Relaxed structures from a DFT study of these cases:
- the reaction Ru(CO)2* + CO(g) → Ru(CO)3* at the added Ru atom (originally bonded to 3 Ru) on Ru(0001) with an adatom
- the reaction Ru(CO)3* → Ru(CO)3(g) at the added Ru atom (originally bonded to 3 Ru) on Ru(0001) with an adatom
- the reaction Ru* + 3 CO(g) → Ru(CO)3(g) at the added Ru atom (originally bonded to 3 Ru) on Ru(0001) with an adatom
- the etch reaction Ru(s) + 3 CO(g) → Ru(CO)3(g) of bulk Ru (P63/mmc)
- the added Ru atom (originally bonded to 3 Ru) carrying 3 CO on Ru(0001) with an adatom
- the added Ru atom (originally bonded to 3 Ru) carrying 2 CO on Ru(0001) with an adatom

They can include metastable forms and reference structures, such as a clean host or a free molecule. Learned potentials proposed many of the starting structures, and made any amorphous part.

A slab (3 C, 3 O and 76 Ru atoms), relaxed in r2SCAN+rVV10 with the first 25 atoms held:
82
Lattice="13.485 0 0 6.7425 11.6784 0 0 0 25" pbc="T T F"
Ru 0 0 6
Ru 2.697 0 6
Ru 5.394 0 6
Ru 8.091 0 6
Ru 10.788 0 6
Ru 1.349 2.336 6
Ru 4.045 2.336 6
Ru 6.742 2.336 6
Ru 9.44 2.336 6
Ru 12.137 2.336 6
Ru 2.697 4.671 6
Ru 5.394 4.671 6
Ru 8.091 4.671 6
Ru 10.788 4.671 6
Ru 13.485 4.671 6
Ru 4.045 7.007 6
Ru 6.742 7.007 6
Ru 9.44 7.007 6
Ru 12.137 7.007 6
Ru 14.834 7.007 6
Ru 5.394 9.343 6
Ru 8.091 9.343 6
Ru 10.788 9.343 6
Ru 13.485 9.343 6
Ru 16.182 9.343 6
Ru 8.085 6.223 8.035
Ru 10.781 6.219 8.034
Ru 13.503 6.219 8.035
Ru 9.43 8.57 8.048
Ru 12.144 8.574 8.033
Ru 10.791 10.907 8.036
Ru 18.876 10.902 8.049
Ru 2.694 1.56 8.06
Ru 5.393 1.556 8.058
Ru 8.089 1.559 8.053
Ru 10.786 1.559 8.052
Ru 13.483 1.56 8.056
Ru 4.045 3.893 8.05
Ru 6.743 3.895 8.057
Ru 9.438 3.897 8.056
Ru 12.133 3.894 8.058
Ru 14.829 3.89 8.053
Ru 5.391 6.23 8.06
Ru 16.182 6.234 8.053
Ru 6.736 8.568 8.058
Ru 14.831 8.567 8.059
Ru 17.528 8.565 8.055
Ru 8.084 10.903 8.058
Ru 13.48 10.899 8.056
Ru 16.18 10.901 8.052
Ru 2.697 0.034 10.097
Ru 5.397 0.005 10.107
Ru 10.783 0.003 10.105
Ru 13.467 0.019 10.101
Ru 1.348 2.337 10.106
Ru 4.044 2.334 10.105
Ru 6.74 2.337 10.106
Ru 9.44 2.34 10.103
Ru 12.133 2.336 10.105
Ru 5.396 4.674 10.106
Ru 8.09 4.668 10.106
Ru 10.781 4.682 10.117
Ru 13.489 4.675 10.105
Ru 16.177 4.674 10.101
Ru 4.045 7.007 10.106
Ru 6.718 6.99 10.097
Ru 9.453 7.009 10.137
Ru 12.171 6.985 10.062
Ru 14.834 7.003 10.106
Ru 10.786 9.335 10.142
Ru 13.474 9.345 10.118
Ru 16.179 9.345 10.105
Ru 18.854 9.35 10.101
Ru 8.06 9.36 10.135
Ru 14.83 11.676 10.103
C 9.608 8.542 11.788
O 8.587 9.087 12.236
Ru 11.193 7.547 12.298
C 10.685 6.173 13.487
C 12.142 8.579 13.568
O 10.323 5.358 14.208
O 12.672 9.242 14.339

A slab (3 C, 3 O and 76 Ru atoms), relaxed in r2SCAN+rVV10 with the first 25 atoms held:
82
Lattice="13.485 0 0 6.7425 11.6784 0 0 0 25" pbc="T T F"
Ru 0 0 6
Ru 2.697 0 6
Ru 5.394 0 6
Ru 8.091 0 6
Ru 10.788 0 6
Ru 1.349 2.336 6
Ru 4.045 2.336 6
Ru 6.742 2.336 6
Ru 9.44 2.336 6
Ru 12.137 2.336 6
Ru 2.697 4.671 6
Ru 5.394 4.671 6
Ru 8.091 4.671 6
Ru 10.788 4.671 6
Ru 13.485 4.671 6
Ru 4.045 7.007 6
Ru 6.742 7.007 6
Ru 9.44 7.007 6
Ru 12.137 7.007 6
Ru 14.834 7.007 6
Ru 5.394 9.343 6
Ru 8.091 9.343 6
Ru 10.788 9.343 6
Ru 13.485 9.343 6
Ru 16.182 9.343 6
Ru 10.789 1.559 8.045
Ru 12.142 3.893 8.043
Ru 8.077 6.225 8.036
Ru 10.785 6.23 8.026
Ru 13.488 6.223 8.043
Ru 6.742 8.565 8.049
Ru 9.435 8.578 8.036
Ru 14.832 8.562 8.045
Ru 2.698 1.556 8.05
Ru 5.396 1.556 8.052
Ru 8.094 1.553 8.063
Ru 13.485 1.553 8.061
Ru 4.047 3.892 8.05
Ru 6.745 3.894 8.062
Ru 9.437 3.888 8.053
Ru 14.833 3.893 8.063
Ru 5.395 6.231 8.055
Ru 16.186 6.231 8.061
Ru 12.14 8.569 8.053
Ru 17.533 8.563 8.053
Ru 8.09 10.898 8.055
Ru 10.788 10.897 8.062
Ru 13.49 10.899 8.063
Ru 16.182 10.9 8.052
Ru 18.881 10.899 8.053
Ru 2.697 -0.001 10.105
Ru 1.353 2.333 10.105
Ru 4.049 2.334 10.102
Ru 6.743 2.338 10.106
Ru 9.425 2.311 10.105
Ru 12.155 2.314 10.099
Ru 2.702 4.669 10.105
Ru 5.395 4.671 10.105
Ru 8.062 4.663 10.108
Ru 13.516 4.653 10.101
Ru 4.052 7.006 10.105
Ru 6.746 7.008 10.102
Ru 9.404 7.028 10.093
Ru 14.862 7.001 10.099
Ru 8.092 9.34 10.102
Ru 16.191 9.345 10.1
Ru 18.876 9.345 10.103
Ru 10.781 9.372 10.108
Ru 13.499 9.367 10.105
Ru 6.746 11.674 10.105
Ru 12.135 11.677 10.106
Ru 14.838 11.676 10.109
Ru 17.533 11.67 10.1
Ru 10.788 4.604 10.157
Ru 12.194 7.041 10.157
C 10.605 4.4 12.196
Ru 10.474 6.41 12.181
C 12.279 7.303 12.196
O 10.687 3.575 13.031
O 13.034 7.647 13.03
C 9.37 7.047 13.593
O 8.662 7.455 14.399

A slab (3 C, 3 O and 76 Ru atoms), relaxed in r2SCAN+rVV10 with the first 25 atoms held:
82
Lattice="13.485 0 0 6.7425 11.6784 0 0 0 25" pbc="T T F"
Ru 0 0 6
Ru 2.697 0 6
Ru 5.394 0 6
Ru 8.091 0 6
Ru 10.788 0 6
Ru 1.349 2.336 6
Ru 4.045 2.336 6
Ru 6.742 2.336 6
Ru 9.44 2.336 6
Ru 12.137 2.336 6
Ru 2.697 4.671 6
Ru 5.394 4.671 6
Ru 8.091 4.671 6
Ru 10.788 4.671 6
Ru 13.485 4.671 6
Ru 4.045 7.007 6
Ru 6.742 7.007 6
Ru 9.44 7.007 6
Ru 12.137 7.007 6
Ru 14.834 7.007 6
Ru 5.394 9.343 6
Ru 8.091 9.343 6
Ru 10.788 9.343 6
Ru 13.485 9.343 6
Ru 16.182 9.343 6
Ru 8.087 6.226 8.032
Ru 10.784 6.222 8.038
Ru 13.501 6.223 8.04
Ru 9.438 8.58 8.033
Ru 12.138 8.577 8.041
Ru 2.7 1.555 8.053
Ru 5.397 1.556 8.059
Ru 8.092 1.555 8.052
Ru 10.789 1.557 8.055
Ru 13.486 1.555 8.054
Ru 4.047 3.891 8.058
Ru 6.743 3.888 8.063
Ru 9.438 3.889 8.053
Ru 12.139 3.887 8.06
Ru 14.834 3.891 8.056
Ru 5.393 6.227 8.055
Ru 16.186 6.228 8.053
Ru 6.743 8.565 8.054
Ru 14.835 8.564 8.05
Ru 17.53 8.563 8.052
Ru 8.09 10.899 8.058
Ru 10.789 10.891 8.059
Ru 13.487 10.899 8.054
Ru 16.182 10.899 8.051
Ru 18.88 10.9 8.051
Ru 10.788 -0.001 10.103
Ru 1.352 2.331 10.106
Ru 4.046 2.33 10.104
Ru 6.741 2.316 10.106
Ru 9.449 2.321 10.102
Ru 12.138 2.331 10.105
Ru 10.832 4.644 10.126
Ru 2.702 4.673 10.107
Ru 5.372 4.666 10.103
Ru 8.066 4.664 10.134
Ru 13.493 4.671 10.112
Ru 4.048 7.006 10.106
Ru 6.721 7.031 10.092
Ru 9.427 7.013 10.131
Ru 12.195 7.016 10.074
Ru 14.836 7.006 10.102
Ru 8.08 9.349 10.103
Ru 10.79 9.316 10.124
Ru 13.488 9.339 10.105
Ru 16.183 9.341 10.102
Ru 18.877 9.344 10.103
Ru 6.748 11.672 10.106
Ru 9.442 11.672 10.106
Ru 12.137 11.67 10.109
Ru 14.835 11.675 10.105
C 9.272 5.874 11.89
O 8.383 5.146 12.306
Ru 11.029 6.558 12.297
C 11.933 5.247 13.286
O 12.42 4.409 13.903
C 10.616 7.564 13.852
O 10.353 8.165 14.789

A slab (3 C, 3 O and 76 Ru atoms), relaxed in r2SCAN+rVV10 with the first 25 atoms held:
82
Lattice="13.485 0 0 6.7425 11.6784 0 0 0 25" pbc="T T F"
Ru 0 0 6
Ru 2.697 0 6
Ru 5.394 0 6
Ru 8.091 0 6
Ru 10.788 0 6
Ru 1.349 2.336 6
Ru 4.045 2.336 6
Ru 6.742 2.336 6
Ru 9.44 2.336 6
Ru 12.137 2.336 6
Ru 2.697 4.671 6
Ru 5.394 4.671 6
Ru 8.091 4.671 6
Ru 10.788 4.671 6
Ru 13.485 4.671 6
Ru 4.045 7.007 6
Ru 6.742 7.007 6
Ru 9.44 7.007 6
Ru 12.137 7.007 6
Ru 14.834 7.007 6
Ru 5.394 9.343 6
Ru 8.091 9.343 6
Ru 10.788 9.343 6
Ru 13.485 9.343 6
Ru 16.182 9.343 6
Ru 12.126 3.884 8.046
Ru 14.849 3.886 8.033
Ru 10.775 6.223 8.046
Ru 13.486 6.229 8.048
Ru 12.139 8.58 8.033
Ru 2.698 1.554 8.054
Ru 5.397 1.559 8.051
Ru 8.093 1.56 8.054
Ru 10.789 1.555 8.055
Ru 13.485 1.556 8.051
Ru 4.046 3.895 8.058
Ru 6.746 3.893 8.054
Ru 9.446 3.896 8.058
Ru 5.395 6.23 8.054
Ru 8.09 6.23 8.055
Ru 16.187 6.227 8.058
Ru 6.743 8.564 8.052
Ru 9.439 8.565 8.051
Ru 14.835 8.569 8.058
Ru 17.53 8.564 8.052
Ru 8.093 10.901 8.052
Ru 10.786 10.902 8.054
Ru 13.487 10.9 8.058
Ru 16.184 10.9 8.054
Ru 18.879 10.9 8.052
Ru 2.698 0 10.108
Ru 5.393 0.001 10.105
Ru 8.094 0.001 10.106
Ru 1.35 2.335 10.098
Ru 4.046 2.334 10.105
Ru 6.745 2.337 10.104
Ru 9.446 2.34 10.107
Ru 12.138 2.327 10.105
Ru 13.498 4.617 10.09
Ru 2.708 4.668 10.109
Ru 5.396 4.673 10.106
Ru 8.098 4.675 10.107
Ru 10.808 4.683 10.13
Ru 4.045 7.008 10.106
Ru 6.741 7.009 10.105
Ru 9.432 7.012 10.105
Ru 12.097 7.046 10.09
Ru 14.849 7.016 10.12
Ru 5.398 9.345 10.104
Ru 8.09 9.345 10.104
Ru 10.788 9.344 10.098
Ru 16.183 9.342 10.106
Ru 13.488 9.353 10.109
Ru 6.744 11.676 10.103
Ru 17.531 11.676 10.105
Ru 13.219 6.077 12.222
C 13.319 4.434 13.168
C 14.627 6.903 13.151
C 11.835 6.965 13.171
O 13.354 3.464 13.78
O 15.471 7.397 13.754
O 11.006 7.467 13.784

A molecule (3 C, 3 O and 1 Ru atoms), relaxed in r2SCAN+rVV10:
7
pbc="F F F"
Ru -0.579 0.078 -0.647
C 0.684 -1.122 -1.433
O 1.435 -1.949 -1.696
C -1.697 0.373 0.874
O -2.255 0.367 1.877
C 0.773 0.865 0.236
O 1.638 1.388 0.788
